Relaxed structures: amorphous SiO2/HfO2 with an oxide layer of 50% Ba and 50% Sn

Each slab has the added oxide between SiO2 below and HfO2 above. Learned potentials melted, quenched and relaxed it. DFT then relaxed only its middle, for up to 12 steps.

A slab (Ba4Hf24O108Si24Sn4), relaxed in r2SCAN:
164
Lattice="10.5 0 0 0 10.5 0 0 0 30" pbc="T T F"
O 7.549 8.555 5.409
O 10.416 8.448 5.546
O 9.002 6.321 5.59
O 5.518 10.246 5.753
O 6.22 2.295 5.941
Si 8.935 7.883 5.95
O 3.552 1.296 6.051
O 8.865 1.651 6.134
O 2.024 6.709 6.203
O 2.268 9.375 6.162
O 0.997 1.225 6.279
O 0.493 4.634 6.349
Si 5.123 1.172 6.431
O 8.237 4.099 6.4
Si 1.264 8.144 6.45
Si 6.49 9.203 6.488
Si 9.44 5.14 6.619
Si 2.34 0.419 6.685
Si 7.66 2.62 6.653
Si 10.136 1.412 7.104
Si 1.809 5.321 7.069
O 5.609 8.139 7.344
O 3.163 4.462 7.372
O 7.305 10.165 7.536
O 8.773 8.165 7.559
O 9.89 0.076 7.982
O 0.75 8.021 7.999
O 5.156 1.197 8.069
O 10.246 2.674 8.133
O 9.471 5.821 8.096
O 2.434 0.303 8.295
O 7.465 2.416 8.257
Si 8.641 9.618 8.261
O 1.423 5.681 8.622
O 5.323 3.706 8.769
Si 4.047 4.688 8.764
O 4.529 6.225 8.775
Si 0.167 6.698 8.795
Si 5.025 7.752 8.82
Si 6.013 2.256 8.966
O 3.753 8.69 9.236
Si 2.706 9.896 9.601
Si 10.299 2.723 9.8
O 8.938 9.308 9.838
O 6.11 7.945 10.003
O 1.404 2.812 10.073
O 3.409 4.428 10.202
O 10.386 7.206 10.26
O 1.26 9.461 10.294
O 6.137 1.89 10.519
O 9.756 4.173 10.546
O 3.451 0.392 10.617
O 9.626 1.537 10.567
Si 10.303 8.809 10.578
Si 2.33 3.656 11.08
O 6.744 9.985 11.546
Si 6.297 8.426 11.562
Ba 7.046 4.267 11.83
Si 6.34 1.004 11.939
O 1.447 4.762 11.893
Si 10.34 4.713 11.996
Si 3.388 1.022 12.106
O 2.971 2.597 12.106
O 7.573 7.534 12.073
O 9.938 8.759 12.191
O 9.594 6.076 12.445
O 5.06 8.184 12.549
O 4.892 0.974 12.668
O 5.114 5.195 12.733
O 7.398 1.792 12.804
Si 9.011 7.534 12.8
O 2.261 0.212 12.913
Ba 9.913 1.028 12.984
O 9.854 3.695 13.175
Sn 4.737 6.678 13.87
O 2.87 7.604 14.318
O 8.845 7.707 14.408
Sn 2.347 9.531 14.514
O 0.736 5.613 14.844
O 6.429 6.745 14.971
O 0.545 9.888 14.992
Sn 10.008 4.156 15.168
O 3.991 10.289 15.169
O 4.042 5.604 15.48
Si 7.932 6.841 15.49
O 8.39 5.261 15.626
O 9.745 2.381 15.779
Sn 2.248 6.281 15.9
Ba 9.22 10.416 16.471
Ba 5.842 4.507 16.886
O 5.596 8.649 16.945
Hf 4.797 10.427 16.906
O 8.056 7.549 16.953
O 6.479 1.021 17.061
O 1.939 7.866 17.085
O 2.002 4.864 17.275
O 3.116 0.753 17.771
Hf 6.789 8.163 18.415
O 5.793 6.439 18.827
O 0.31 9.906 18.789
O 8.076 9.854 18.806
O 5.887 2.817 18.961
O 0.239 6.338 18.958
Hf 1.457 8.038 18.994
O 5.494 9.987 18.998
Hf 6.849 1.06 19.077
O 0.879 2.811 19.118
Hf 1.827 0.903 19.231
Hf 1.691 4.793 19.155
O 2.753 6.664 19.729
O 3.534 4.306 19.765
O 2.653 9.459 19.835
O 8.581 1.415 20.083
O 8.697 4.479 20.099
O 8.291 7.811 20.145
Hf 4.63 6.241 20.407
Hf 9.504 9.799 20.351
O 3.312 1.374 20.501
Hf 4.717 2.925 20.532
Hf 9.856 2.916 20.525
Hf 9.476 6.271 20.521
Hf 4.361 9.983 20.625
O 0.291 8.17 20.904
O 0.429 0.959 20.989
O 5.826 1.067 20.996
O 0.587 4.647 21.036
O 5.302 8.127 20.962
O 5.692 4.643 21.105
O 9.738 2.866 22.643
O 9.738 6.358 22.643
O 9.741 9.858 22.643
O 4.485 2.862 22.653
O 4.487 6.359 22.653
O 4.49 9.859 22.651
O 1.765 2.854 22.845
O 7.012 2.858 22.848
O 1.765 6.354 22.847
O 7.014 6.357 22.849
O 1.768 9.854 22.842
O 7.015 9.857 22.844
Hf 0.655 1.103 23.127
Hf 5.902 1.106 23.137
Hf 0.652 4.604 23.13
Hf 5.9 4.608 23.138
Hf 0.655 8.103 23.128
Hf 5.903 8.107 23.136
Hf 3.236 2.853 24.237
Hf 8.49 2.857 24.231
Hf 3.237 6.353 24.237
Hf 8.491 6.355 24.232
Hf 3.238 9.853 24.234
Hf 8.492 9.855 24.229
O 4.533 1.107 24.608
O 9.785 1.109 24.597
O 4.531 4.608 24.611
O 9.784 4.609 24.604
O 4.533 8.106 24.608
O 9.785 8.105 24.599
O 2.091 1.102 24.658
O 7.346 1.106 24.658
O 2.09 4.602 24.66
O 7.343 4.607 24.661
O 2.091 8.105 24.659
O 7.345 8.108 24.659

A slab (Ba4Hf24O108Si24Sn4), relaxed in r2SCAN:
164
Lattice="10.5 0 0 0 10.5 0 0 0 30" pbc="T T F"
O 5.884 4.93 5.484
O 6.747 2.186 5.571
O 7.482 9.965 5.637
O 4.007 6.961 5.769
O 6.456 7.503 5.782
O 4.28 2.982 5.933
O 2.08 8.963 5.977
O 2.395 1.121 6.053
Si 5.82 3.424 6.14
O 1.711 3.65 6.137
O 1.597 6.34 6.106
Si 5.43 6.338 6.212
Si 7.099 0.85 6.437
Si 7.484 8.54 6.449
Si 2.645 7.499 6.458
O 8.898 7.745 6.495
Si 2.865 2.581 6.573
O 9.919 5.189 6.556
Si 1.023 4.974 6.748
Si 1.762 10.338 6.807
O 0.201 0.15 7.137
O 5.765 0.5 7.337
Si 9.241 6.435 7.385
O 8.332 1.097 7.457
O 6.34 3.605 7.681
O 5.428 6.012 7.827
O 7.07 8.876 7.997
O 7.943 5.783 8.077
O 2.886 7.628 8.063
O 3.097 2.569 8.173
Si 9.657 0.679 8.267
O 1.308 4.886 8.35
O 2.472 10.2 8.251
Si 6.574 5.019 8.464
O 10.321 6.966 8.507
Si 6.027 9.979 8.587
Si 3.154 8.936 8.985
O 10.076 2.051 9.062
O 4.735 9.194 9.115
O 9.469 10.112 9.417
Si 0.454 5.704 9.452
O 6.814 0.336 9.761
Si 2.856 2.671 9.811
O 9.87 4.584 10.003
O 6.358 4.914 10.059
O 3.962 3.802 10.234
Si 10.192 3.006 10.272
Ba 8.165 8.226 10.28
O 1.361 2.97 10.508
O 2.784 8.703 10.545
O 3.389 1.323 10.557
O 1.286 6.287 10.675
Si 7.46 1.403 10.911
Si 5.418 3.882 10.94
O 6.272 2.509 10.972
O 8.892 2.327 11.115
O 9.433 6.808 11.746
Si 0.472 6.742 12.043
Si 3.639 0.956 12.134
O 7.583 0.437 12.203
O 6.648 8.451 12.225
Si 2.601 8.779 12.176
O 5.013 0.154 12.307
O 1.074 8.222 12.406
O 5.177 4.364 12.469
O 2.454 10.393 12.54
Si 6.377 9.883 12.859
O 3.556 2.337 13.005
O 0.752 5.61 13.15
O 3.557 7.998 13.2
Ba 10.025 10.272 13.435
Si 4.201 3.708 13.643
Ba 7.802 6.437 13.763
O 3.081 4.843 14.047
O 6.583 9.979 14.417
Si 1.563 5.31 14.515
O 9.559 8.047 14.485
O 5.047 3.36 14.952
O 5.64 6.319 15.01
Hf 3.864 7.261 15.121
O 0.788 4.182 15.316
O 1.788 6.74 15.3
O 7.64 4.003 15.518
O 0.96 9.785 15.488
O 9.611 1.989 15.787
Ba 6.856 1.355 15.909
Hf 10.487 8.079 16.115
Sn 9.537 3.972 16.24
Sn 5.792 4.724 16.299
O 3.867 8.811 16.263
O 9.368 6.027 16.469
O 9.217 9.746 16.708
Sn 0.349 0.749 16.767
O 4.05 5.843 16.81
O 2.003 1.865 17.093
O 5.055 3.359 17.752
O 6.968 4.97 17.98
Sn 3.2 9.293 18.055
O 1.377 10.079 18.145
O 1.973 7.548 18.188
O 9.882 7.814 18.2
O 6.991 0.41 18.274
O 9.855 4.099 18.273
Hf 3.303 2.469 18.42
Hf 8.687 6.084 18.439
O 7.4 7.754 18.395
O 2.325 4.304 18.495
O 9.804 0.962 18.612
Hf 3.327 6.098 18.636
Hf 8.509 9.589 18.591
O 4.121 0.475 18.686
O 4.396 8.028 19.032
Hf 6.06 4.039 19.69
Hf 0.762 4.298 19.765
O 4.851 5.685 19.844
Hf 0.66 7.733 19.831
Hf 0.7 0.421 19.905
Hf 5.899 0.833 19.858
Hf 6.1 7.48 19.886
O 10.037 5.973 19.972
O 1.676 2.328 20.106
O 4.638 2.543 20.065
O 9.853 9.374 20.188
O 7.191 2.396 20.282
O 7.35 5.825 20.31
O 1.984 5.969 20.328
O 6.913 9.412 20.337
O 2.024 9.329 20.368
O 0.79 0.638 21.97
O 6.041 0.635 21.972
O 0.786 4.125 21.98
O 6.037 4.125 21.974
O 0.788 7.624 21.969
O 6.039 7.625 21.967
O 3.315 0.628 22.161
O 8.565 0.631 22.168
O 3.311 4.124 22.174
O 8.562 4.128 22.177
O 3.311 7.622 22.158
O 8.562 7.629 22.165
Hf 2.199 9.375 22.447
Hf 2.195 2.375 22.46
Hf 7.447 2.379 22.462
Hf 2.194 5.872 22.459
Hf 7.447 5.877 22.456
Hf 7.449 9.38 22.455
Hf 4.779 7.622 23.546
Hf 4.781 0.625 23.551
Hf 10.034 0.629 23.555
Hf 4.782 4.123 23.557
Hf 10.03 4.127 23.563
Hf 10.031 7.628 23.552
O 0.823 2.375 23.934
O 6.071 2.377 23.931
O 0.821 5.88 23.931
O 6.07 5.876 23.923
O 0.822 9.38 23.914
O 6.07 9.376 23.919
O 3.631 2.371 23.986
O 8.883 2.377 23.99
O 3.632 5.878 23.983
O 8.881 5.883 23.985
O 3.632 9.373 23.972
O 8.883 9.378 23.983

A slab (Ba4Hf24O108Si24Sn4), relaxed in r2SCAN:
164
Lattice="10.5 0 0 0 10.5 0 0 0 30" pbc="T T F"
O 0.84 8.941 5.404
O 9.098 7.178 5.646
O 5.346 7.885 5.723
O 3.725 9.862 5.667
O 8.989 4.465 5.908
O 6.382 10.398 5.857
O 1.665 0.791 5.97
O 8.192 1.866 6.063
O 2.261 3.598 6.135
O 4.191 5.452 6.099
O 6.791 5.821 6.123
Si 2.143 9.735 6.108
Si 9.937 8.491 6.183
Si 5.168 9.394 6.29
O 8.937 9.77 6.272
Si 8.383 5.905 6.393
Si 5.375 6.476 6.521
Si 7.77 0.373 6.571
Si 1.586 2.216 6.733
Si 9.028 3.075 6.76
O 0.037 2.566 6.939
Si 2.922 4.879 6.927
O 1.899 6.135 7.166
O 2.336 8.826 7.469
O 10.449 7.977 7.637
Si 1.474 7.513 7.945
O 5.347 9.317 7.919
O 8.534 5.994 8.018
O 2.355 1.893 8.119
O 5.153 6.781 8.118
O 7.542 0.557 8.167
O 8.458 3.424 8.258
O 3.437 4.273 8.357
Si 5.214 8.133 9.034
Si 8.52 4.809 9.128
Si 2.932 2.97 9.172
O 1.332 7.034 9.521
Si 7.127 10.198 9.497
O 6.741 8.61 9.652
O 5.955 0.624 10.134
O 4.303 2.793 10.105
O 1.691 3.421 10.127
O 7.17 4.422 10.053
O 9.707 5.376 10.081
O 4.228 7.97 10.232
O 8.521 10.398 10.287
Sn 6.322 2.564 10.359
Si 0.121 6.639 10.585
O 10.223 1.808 11.041
O 9.848 8.017 11.032
Si 1.148 2.509 11.361
Si 8.93 0.923 11.461
O 2.287 1.362 11.532
Ba 3.577 6 11.635
O 7.697 1.943 11.767
O 0.816 6.086 11.932
O 1.306 9.55 12.045
Si 10.339 8.953 12.313
O 9.325 10.237 12.577
Si 2.058 0.305 12.749
O 1.107 3.409 12.689
Ba 6.903 8.687 12.956
O 3.436 10.357 13.409
Si 0.917 6.591 13.544
O 10.434 7.931 13.559
O 2.484 6.716 13.689
O 1.051 1.072 13.798
O 6.602 6.597 13.998
Si 1.038 2.692 14.18
O 0.33 5.584 14.649
O 10.085 3.104 14.836
O 5.403 9.674 14.845
Si 3.827 10.016 14.977
O 2.245 3.097 15.102
O 7.87 9.386 15.257
O 3.08 8.744 15.59
Si 10.059 4.57 15.695
Sn 6.903 6.173 15.866
O 3.398 0.69 15.992
O 8.585 5.091 15.957
Si 6.506 9.423 16.098
Ba 8.938 0.974 16.393
Ba 2.851 6.09 16.408
O 5.676 4.87 16.526
O 6.236 7.918 16.772
O 6.342 0.219 17.037
O 0.48 4.244 16.983
Hf 2.518 2.357 17.07
O 1.016 0.721 17.206
O 1.145 8.048 17.275
Hf 2.314 9.624 17.321
O 3.633 3.874 17.516
O 3.654 1.491 18.509
Hf 5.385 4.372 18.517
O 4.079 9.298 18.537
O 9.246 2.129 18.665
O 4.278 6.231 18.689
O 6.363 2.529 18.817
O 6.819 5.984 18.786
O 9.625 6.056 18.821
O 9.562 9.573 18.805
O 1.426 2.645 18.916
O 1.657 5.935 18.917
Hf 5.522 0.631 19.005
Sn 0.332 4.388 19.105
O 6.649 9.36 19.133
Hf 0.325 7.73 19.171
Sn 5.588 7.675 19.174
O 1.556 9.596 19.228
Hf 0.176 0.774 19.351
O 4.122 4.101 20.196
Hf 8.004 2.486 20.31
Hf 2.96 2.41 20.401
O 9.361 4.112 20.428
Hf 3.021 5.927 20.404
Hf 8.18 5.93 20.362
Hf 8.231 9.459 20.424
Hf 3.092 9.44 20.517
O 9.34 7.751 20.623
O 4.207 0.633 20.687
O 6.814 0.769 20.731
O 4.174 7.736 20.7
O 9.318 0.729 20.804
O 6.906 4.236 20.839
O 1.623 7.652 20.833
O 1.585 0.871 20.894
O 1.653 4.227 20.88
O 6.856 7.593 20.87
O 2.757 2.458 22.524
O 8.005 2.469 22.516
O 2.759 5.963 22.523
O 8.008 5.955 22.515
O 2.755 9.46 22.523
O 8.003 9.456 22.515
O 0.231 2.462 22.71
O 5.479 2.462 22.71
O 0.234 5.963 22.715
O 5.482 5.96 22.708
O 0.229 9.462 22.709
O 5.477 9.462 22.711
Hf 1.348 0.711 23.006
Hf 6.595 0.712 22.998
Hf 1.351 4.211 23.006
Hf 6.602 4.211 23.001
Hf 1.35 7.712 23.008
Hf 6.597 7.711 22.998
Hf 4.016 2.459 24.106
Hf 9.263 2.461 24.099
Hf 4.019 5.959 24.104
Hf 9.263 5.959 24.102
Hf 4.013 9.459 24.107
Hf 9.261 9.459 24.099
O 2.722 0.71 24.478
O 5.165 0.711 24.53
O 7.972 0.712 24.464
O 10.412 0.711 24.528
O 2.727 4.213 24.476
O 5.169 4.21 24.529
O 7.974 4.213 24.477
O 10.416 4.209 24.53
O 2.725 7.712 24.479
O 5.167 7.71 24.527
O 7.973 7.708 24.468
O 10.414 7.712 24.531

A slab (Ba4Hf24O108Si24Sn4), relaxed in r2SCAN:
164
Lattice="10.5 0 0 0 10.5 0 0 0 29" pbc="T T F"
O 9.739 0.756 5.022
O 1.187 9.284 5.152
O 8.738 3.546 5.449
O 8.251 6.157 5.434
O 9.006 8.667 5.35
Si 10.173 9.781 5.608
O 2.245 6.961 5.809
O 3.973 8.956 5.751
O 6.047 0.08 5.867
Si 9.345 2.083 5.933
O 5.645 2.652 5.959
O 3.972 4.904 5.958
O 6.487 8.022 6.02
Si 2.411 8.58 6.024
Si 8.047 7.609 6.147
Si 8.325 4.835 6.371
Si 5.438 9.182 6.427
O 3.032 2.526 6.477
O 0.265 2.458 6.599
Si 4.377 3.445 6.59
Si 6.451 1.424 6.671
Si 2.793 5.747 6.737
O 8.058 1.578 6.793
Si 1.647 2.975 7.231
O 1.712 4.614 7.209
O 6.914 4.845 7.217
O 10.213 9.863 7.229
O 9.506 5.06 7.483
O 2.159 9.079 7.56
O 8.411 7.379 7.756
O 3.34 6.514 8.05
O 5.422 9.258 8.07
O 5.941 1.275 8.204
O 4.755 3.789 8.151
O 0.404 7.352 8.153
Si 0.667 8.96 8.173
Si 9.608 6.411 8.382
Si 6.05 4.673 8.598
O 1.731 2.239 8.661
O 3.522 0.376 8.905
Si 5.124 0.103 8.972
O 5.513 5.999 9.359
O 7.192 3.882 9.475
Si 3.924 6.385 9.557
O 0.29 9.441 9.629
Si 2.676 1.48 9.729
O 9.264 6.089 9.903
O 3.259 5.16 10.416
O 5.52 0.29 10.548
O 3.655 7.725 10.469
O 3.749 2.237 10.673
O 1.671 0.794 10.827
Si 7.481 3.435 10.988
Si 0.705 10.002 11.035
O 8.711 2.432 11.341
Si 5.055 1.589 11.491
O 6.138 2.783 11.485
Si 9.297 5.883 11.511
O 10.414 4.729 11.707
O 7.653 4.96 11.778
O 1.594 8.907 11.834
O 9.924 0.019 11.857
Si 3.281 5.133 12.047
Si 2.987 7.993 11.973
O 9.32 7.181 12.356
Si 9.213 1.355 12.489
O 4.867 5.2 12.523
O 2.555 6.519 12.529
O 2.472 3.971 12.819
O 4.729 1.315 13.006
Si 6.436 5.291 13.048
O 3.851 8.725 13.078
O 7.989 0.85 13.395
O 10.423 2.025 13.392
Ba 2.61 0.45 13.48
Sn 0.489 4.053 13.473
O 6.729 6.658 13.786
O 6.652 4.014 13.999
O 9.359 4.865 14.248
Ba 8.97 7.755 14.723
O 1.328 3.333 15.155
Sn 7.607 0.936 15.334
Ba 4.125 3.66 15.308
Ba 4.829 7.707 15.336
Hf 7.885 4.344 15.594
O 8.843 2.572 15.719
Hf 0.274 1.803 15.795
O 9.409 0.076 15.911
O 1.893 0.552 15.91
O 6.308 9.989 15.896
O 6.112 2.103 16.058
O 6.09 5.28 16.33
O 2.826 6.024 16.384
O 8.851 5.863 16.537
Hf 5.604 0.697 17.454
O 3.848 1.798 17.547
O 8.194 8.8 17.749
O 0.437 1.513 17.773
O 4.065 9.669 17.791
Hf 2.325 0.361 17.893
O 7.716 3.859 17.936
O 0.596 4.094 17.927
O 7.628 0.994 17.964
O 0.7 9.463 17.99
Hf 2.236 5.465 18.09
Sn 9.356 10.426 18.083
O 4.131 4.46 18.172
Sn 9.373 5.23 18.311
Hf 6.069 5.287 18.282
O 0.333 6.541 18.64
O 5.566 7.214 18.613
O 7.827 6.211 19.182
O 2.695 7.091 19.219
O 5.709 1.651 19.348
Hf 4.035 2.871 19.444
Hf 7.515 8.138 19.425
Hf 4.193 8.448 19.445
O 2.325 1.621 19.531
Hf 7.607 2.504 19.485
Hf 0.587 2.735 19.504
Hf 0.848 8.204 19.533
O 9.395 1.444 19.679
O 9.399 4.036 19.983
O 2.311 4.128 19.972
O 5.938 4.068 19.983
O 9.419 9.101 19.959
O 5.953 9.377 19.978
O 2.44 9.501 19.951
O 0.636 2.912 21.62
O 4.161 2.912 21.622
O 7.649 2.91 21.625
O 0.651 8.162 21.618
O 4.171 8.164 21.615
O 7.661 8.161 21.62
O 0.652 0.19 21.811
O 4.156 0.191 21.809
O 7.655 0.191 21.818
O 0.653 5.437 21.818
O 4.159 5.439 21.819
O 7.655 5.44 21.824
Hf 2.404 4.331 22.102
Hf 5.907 4.326 22.111
Hf 9.401 4.325 22.109
Hf 2.405 9.581 22.095
Hf 5.907 9.576 22.099
Hf 9.403 9.576 22.102
Hf 0.648 1.663 23.203
Hf 4.153 1.662 23.204
Hf 7.651 1.663 23.211
Hf 0.657 6.915 23.204
Hf 4.162 6.917 23.203
Hf 7.659 6.917 23.21
O 2.402 0.522 23.621
O 5.898 0.516 23.626
O 9.404 0.517 23.628
O 2.395 2.961 23.57
O 5.901 2.959 23.588
O 9.394 2.96 23.586
O 2.408 5.775 23.627
O 5.906 5.771 23.635
O 9.41 5.769 23.633
O 2.412 8.215 23.567
O 5.912 8.213 23.578
O 9.408 8.212 23.581

A slab (Ba4Hf24O108Si24Sn4), relaxed in r2SCAN:
164
Lattice="10.5 0 0 0 10.5 0 0 0 29" pbc="T T F"
O 8.508 2.124 5.125
O 8 7.351 5.136
O 0.157 7.94 5.093
O 2.84 7.321 5.176
O 0.565 1.267 5.28
O 5.411 6.386 5.341
O 2.162 9.77 5.29
O 5.884 2.443 5.365
O 3.276 1.653 5.496
O 7.429 4.682 5.494
O 9.048 9.944 5.491
Si 1.643 8.293 5.673
Si 9.2 8.319 5.742
Si 9.534 1 5.758
Si 7.337 3.072 5.799
Si 6.974 6.236 5.812
Si 1.981 0.748 5.905
Si 3.934 6.487 6.035
Si 4.66 1.943 6.315
O 3.195 5.057 6.26
O 4.979 0.571 7.131
O 9.196 7.953 7.345
O 1.437 8.235 7.27
O 9.583 1.3 7.362
O 7.467 2.858 7.407
O 4.41 3.12 7.404
O 7.012 6.582 7.413
Si 3.121 4.091 7.548
O 4.149 7.168 7.477
O 1.915 0.639 7.551
O 1.792 3.168 7.68
O 7.395 0.229 7.977
Si 8.22 1.629 8.165
Si 5.835 0.018 8.384
Si 8.152 7.243 8.374
Si 1.863 1.843 8.642
O 5.371 9.028 8.704
O 3.097 4.977 8.875
Si 4.34 7.826 8.918
Si 1.444 8.299 8.861
O 8.697 6.072 9.404
O 1.021 6.838 9.443
O 7.624 8.348 9.443
O 2.964 8.541 9.389
O 0.566 1.817 9.576
O 5.728 0.93 9.75
O 3.146 1.893 9.663
O 8.208 1.912 9.736
O 0.494 9.326 9.707
O 4.696 6.618 9.988
Si 3.745 5.313 10.29
Si 7.04 1.231 10.664
O 4.338 3.96 10.925
Si 8.783 5.972 11.041
Si 1.172 6.595 11.033
Si 7.311 8.625 11.044
Si 0.847 1.838 11.163
Si 3.526 2.514 11.184
O 7.609 10.293 11.21
O 2.579 5.839 11.342
Si 0.632 9.482 11.345
O 10.354 5.814 11.519
O 1.478 0.361 11.594
O 1.942 2.948 11.628
O 7.947 4.749 11.681
O 8.34 7.434 11.669
O 1.356 8.05 11.825
O 5.93 8.392 11.751
O 9.967 2.135 11.871
O 6.847 2.282 11.869
O 9.859 9.633 12.284
O 4.053 1.675 12.393
Si 7.305 3.639 12.714
Sn 9.105 0.918 13.106
Ba 4.062 7.681 13.203
O 6.084 4.351 13.522
O 8.358 2.914 13.748
O 7.973 10.368 14.246
Ba 2.237 2.088 14.408
Ba 9.234 7.756 14.403
O 10.457 0.906 14.572
O 9.393 5.455 14.816
Ba 5.829 0.417 15.402
Sn 5.459 4.607 15.431
O 4.492 6.236 15.371
O 4.156 8.897 15.422
Sn 9.098 3.734 15.603
O 4.368 2.984 15.831
Sn 9.308 0.215 16.077
O 0.53 3.168 16.068
O 8.116 1.955 16.289
O 0.112 9.102 16.283
O 7.162 4.311 16.353
O 7.93 9.27 16.478
Hf 4.131 7.894 17.063
O 2.27 6.701 17.582
O 2.349 1.427 17.721
O 5.938 6.753 17.708
O 9.899 1.066 17.813
O 5.816 1.467 17.812
O 9.265 3.898 17.808
O 9.302 7.041 17.846
Hf 4.019 2.647 17.915
Hf 0.8 8.157 17.874
O 2.651 9.132 17.929
O 5.547 9.206 17.903
Hf 7.425 8.166 18.012
Hf 0.708 2.887 18.057
Hf 7.325 3.006 18.096
O 2.581 3.997 18.193
O 5.447 4.043 18.33
Hf 9.34 5.58 19.265
Hf 2.23 5.65 19.32
O 0.506 9.599 19.279
O 7.733 9.72 19.271
Hf 2.388 0.126 19.358
Hf 5.781 0.159 19.409
O 0.52 4.485 19.411
Hf 5.926 5.687 19.421
O 7.611 4.53 19.494
Hf 9.422 0.312 19.58
O 7.704 1.736 19.719
O 0.65 6.958 19.718
O 0.641 1.67 19.832
O 4.101 1.83 19.755
O 4.069 6.441 19.776
O 7.551 7.003 19.789
O 4.093 9.895 19.943
O 2.362 3.499 21.4
O 5.859 3.505 21.398
O 9.361 3.499 21.395
O 2.363 8.747 21.399
O 5.86 8.754 21.396
O 9.357 8.75 21.396
O 2.36 0.97 21.592
O 5.859 0.977 21.59
O 9.361 0.973 21.592
O 2.36 6.22 21.593
O 5.86 6.227 21.596
O 9.36 6.222 21.587
Hf 0.611 2.087 21.881
Hf 4.109 2.09 21.881
Hf 7.611 2.091 21.879
Hf 0.611 7.336 21.878
Hf 4.109 7.339 21.883
Hf 7.611 7.341 21.879
Hf 2.359 4.75 22.985
Hf 5.859 4.754 22.984
Hf 9.359 4.753 22.979
Hf 2.359 10 22.983
Hf 5.859 10.004 22.98
Hf 9.358 10.002 22.981
O 0.61 0.648 23.411
O 4.109 0.65 23.407
O 7.609 0.651 23.405
O 0.61 3.457 23.353
O 4.111 3.458 23.356
O 7.61 3.459 23.353
O 0.607 5.899 23.408
O 4.108 5.9 23.411
O 7.613 5.901 23.406
O 0.608 8.706 23.35
O 4.111 8.708 23.357
O 7.61 8.709 23.354

A slab (Ba4Hf24O108Si24Sn4), relaxed in r2SCAN:
164
Lattice="10.5 0 0 0 10.5 0 0 0 30" pbc="T T F"
O 2.934 7.616 5.283
O 2.021 5.082 5.436
O 2.283 10.496 5.651
O 10.009 3.853 5.802
O 4.697 5.555 5.841
Si 3.159 6.142 5.967
O 1.854 2.555 6.056
O 7.084 4.106 6.057
Si 1.091 3.98 6.235
Si 2.674 8.983 6.165
O 6.705 0.15 6.415
Si 2.622 1.268 6.635
O 4.266 1.364 6.622
Si 8.585 3.684 6.648
O 9.384 10.019 6.612
Si 6.032 5.204 6.731
O 4.204 9.258 6.742
Si 5.177 0.056 7.022
O 8.49 2.088 6.992
O 6.965 6.523 6.984
O 1.292 8.655 6.996
Si 8.154 0.487 7.143
O 9.471 7.399 7.215
Si 10.236 8.835 7.407
O 2.877 6.383 7.554
O 1.141 4.42 7.801
O 8.774 4.814 7.829
Si 8.352 6.4 7.847
O 2.164 1.002 8.194
O 5.543 4.683 8.205
Si 2.068 5.465 8.617
O 5.476 10.496 8.585
O 8.065 0.122 8.721
O 10.206 9.215 8.988
O 3.173 4.642 9.449
O 7.882 6.76 9.377
Si 4.772 4.741 9.62
O 1.345 6.517 9.594
Si 2.487 0.209 9.664
O 1.977 9.164 9.771
Si 9.225 10.243 9.784
O 6.037 8.574 10.012
Si 5.457 10.076 10.126
O 5.311 6.138 10.22
Si 6.581 7.124 10.331
O 3.934 0.023 10.379
O 9.864 1.139 10.352
Si 1.559 7.795 10.616
O 5.055 3.558 10.674
O 1.907 1.218 10.805
O 6.417 0.47 11.069
O 8.594 9.564 11.11
O 7.502 3.63 11.425
O 0.266 7.83 11.525
Sn 9.05 4.886 11.55
O 2.853 7.54 11.629
O 7.156 6.913 11.837
Si 9.856 1.731 11.886
Si 6 3.542 11.993
O 10.178 3.302 12.078
Si 7.594 10.483 12.056
Si 2.021 0.904 12.391
O 4.933 9.077 12.386
O 8.45 1.277 12.557
Si 3.43 8.624 12.697
O 2.334 9.86 12.78
O 0.472 1.051 12.879
O 5.571 2.3 12.923
O 5.739 4.907 12.916
O 2.97 1.901 13.233
Si 6.841 6.075 13.234
O 7.302 9.558 13.31
O 8.368 5.473 13.461
Ba 9.571 8.008 13.615
Si 4.444 1.855 14.021
O 3.598 8.149 14.25
O 6.292 7.057 14.364
Hf 5.638 9.073 14.376
O 4.62 0.351 14.557
Ba 3.558 5.548 14.829
O 4.355 2.898 15.234
O 1.095 6.14 15.231
Ba 9.524 3.304 15.269
O 7.111 3.374 15.555
O 6.883 9.847 15.81
Ba 2.054 10.077 15.852
O 10.063 0.788 15.997
O 9.87 8.414 16.24
Sn 8.771 10.062 16.749
Sn 5.757 3.165 16.893
Hf 0.439 6.782 16.93
O 9.521 5.226 16.999
O 4.386 9.116 17.044
O 4.443 4.645 17.179
O 1.957 8.118 17.485
Sn 5.914 10.195 17.646
O 7.482 1.018 17.679
O 4.83 1.547 17.785
O 7.505 8.934 18.018
O 7.302 3.542 18.379
O 1.626 5.839 18.516
Hf 3.382 4.846 18.845
Hf 8.811 4.997 18.795
Hf 3.38 8.474 18.8
O 2.403 3.018 18.881
O 9.865 3.161 18.909
O 9.886 6.902 18.869
O 9.438 10.402 19.047
O 2.215 10.315 19.067
O 4.41 6.697 19.195
Hf 8.344 1.8 19.328
O 7.473 6.514 19.293
Hf 3.484 1.338 19.371
O 4.908 9.916 19.537
Hf 8.535 8.329 19.571
O 4.958 4.083 19.895
Hf 0.778 3.344 20.383
Hf 5.913 5.927 20.389
Hf 0.887 6.681 20.352
O 10.403 8.497 20.585
Hf 0.407 10.422 20.569
O 2.202 4.94 20.736
O 10.015 5.055 20.679
O 2.579 8.046 20.704
O 7.16 1.196 20.801
O 1.857 1.562 20.789
O 9.824 1.678 20.959
O 7.273 4.338 21.025
O 7.355 8.905 21.026
O 4.504 1.494 21.098
Hf 5.653 10.171 21.66
Hf 5.589 3.335 21.903
O 4.667 5.445 21.943
O 7.03 6.677 22.084
O 5.034 8.271 22.342
O 1.507 10.079 22.34
O 1.143 3.435 22.466
O 1.361 6.695 22.48
O 9.518 10.054 22.464
Hf 2.719 1.443 22.602
Hf 8.357 5.123 22.72
O 9.404 6.913 22.718
Hf 8.324 1.3 22.755
O 3.767 3.261 22.755
Hf 2.661 5.056 22.78
Hf 2.95 8.479 22.789
O 9.013 3.219 22.959
O 3.946 10.403 23.027
O 6.497 2.109 23.142
Hf 8.02 8.422 23.125
O 7.017 10.216 23.123
O 6.448 4.635 23.5
Hf 5.575 6.499 23.579
O 3.58 6.646 23.84
Hf 0.326 10.152 24.053
Hf 0.15 3.267 24.16
Hf 0.264 6.805 24.179
O 1.538 1.484 24.265
O 9.534 1.302 24.447
O 1.619 8.531 24.419
O 1.53 4.91 24.488
O 9.554 5.093 24.5
O 6.85 7.626 24.53
O 9.592 8.563 24.604
